Relaxed crystal structures

Zn3ScN3 (P63/mcm), relaxed in r2SCAN:
{"group": "P6_3/mcm", "cell": {"a": 5.859, "c": 6.022}, "sites": [["Zn", "6g", 0.397, 0, 0.25], ["Sc", "2b", 0, 0, 0], ["N", "6g", 0.7162, 0, 0.25]]}

Zn3ScN3 (R-3), relaxed in r2SCAN:
{"group": "R-3", "cell": {"a": 5.817, "c": 16.513}, "sites": [["Sc", "6c", 0, 0, 0.1709], ["N", "18f", 0.3411, 0.3067, 0.0853], ["Zn", "18f", 0.631, 0.6797, 0.0537]]}

Zn3ScN3 (R3m), relaxed in r2SCAN:
{"group": "R3m", "cell": {"a": 3.296, "c": 25.39}, "sites": [["Sc", "3a", 0, 0, 0], ["N", "3a", 0, 0, 0.7153], ["Zn", "3a", 0, 0, 0.4194], ["N", "3a", 0, 0, 0.4996], ["Zn", "3a", 0, 0, 0.1674], ["Zn", "3a", 0, 0, 0.5806], ["N", "3a", 0, 0, 0.2836]]}

Zn3ScN3 (Pnma), relaxed in r2SCAN:
{"group": "Pnma", "cell": {"a": 5.603, "b": 3.329, "c": 17.489}, "sites": [["Sc", "4c", 0.019, 0.25, 0.9034], ["N", "4c", 0.7785, 0.75, 0.8639], ["N", "4c", 0.7635, 0.25, 0.0304], ["N", "4c", 0.7184, 0.75, 0.1852], ["Zn", "4c", 0.3942, 0.75, 0.8576], ["Zn", "4c", 0.3401, 0.25, 0.0265], ["Zn", "4c", 0.328, 0.75, 0.2111]]}

Zn3ScN3 (R-3m), relaxed in r2SCAN:
{"group": "R-3m", "cell": {"a": 3.301, "c": 51.013}, "sites": [["N", "3a", 0, 0, 0], ["Sc", "6c", 0, 0, 0.3082], ["N", "6c", 0, 0, 0.3828], ["Zn", "6c", 0, 0, 0.0677], ["N", "6c", 0, 0, 0.1078], ["Zn", "6c", 0, 0, 0.4412], ["Zn", "6c", 0, 0, 0.1478], ["N", "3b", 0, 0, 0.5]]}
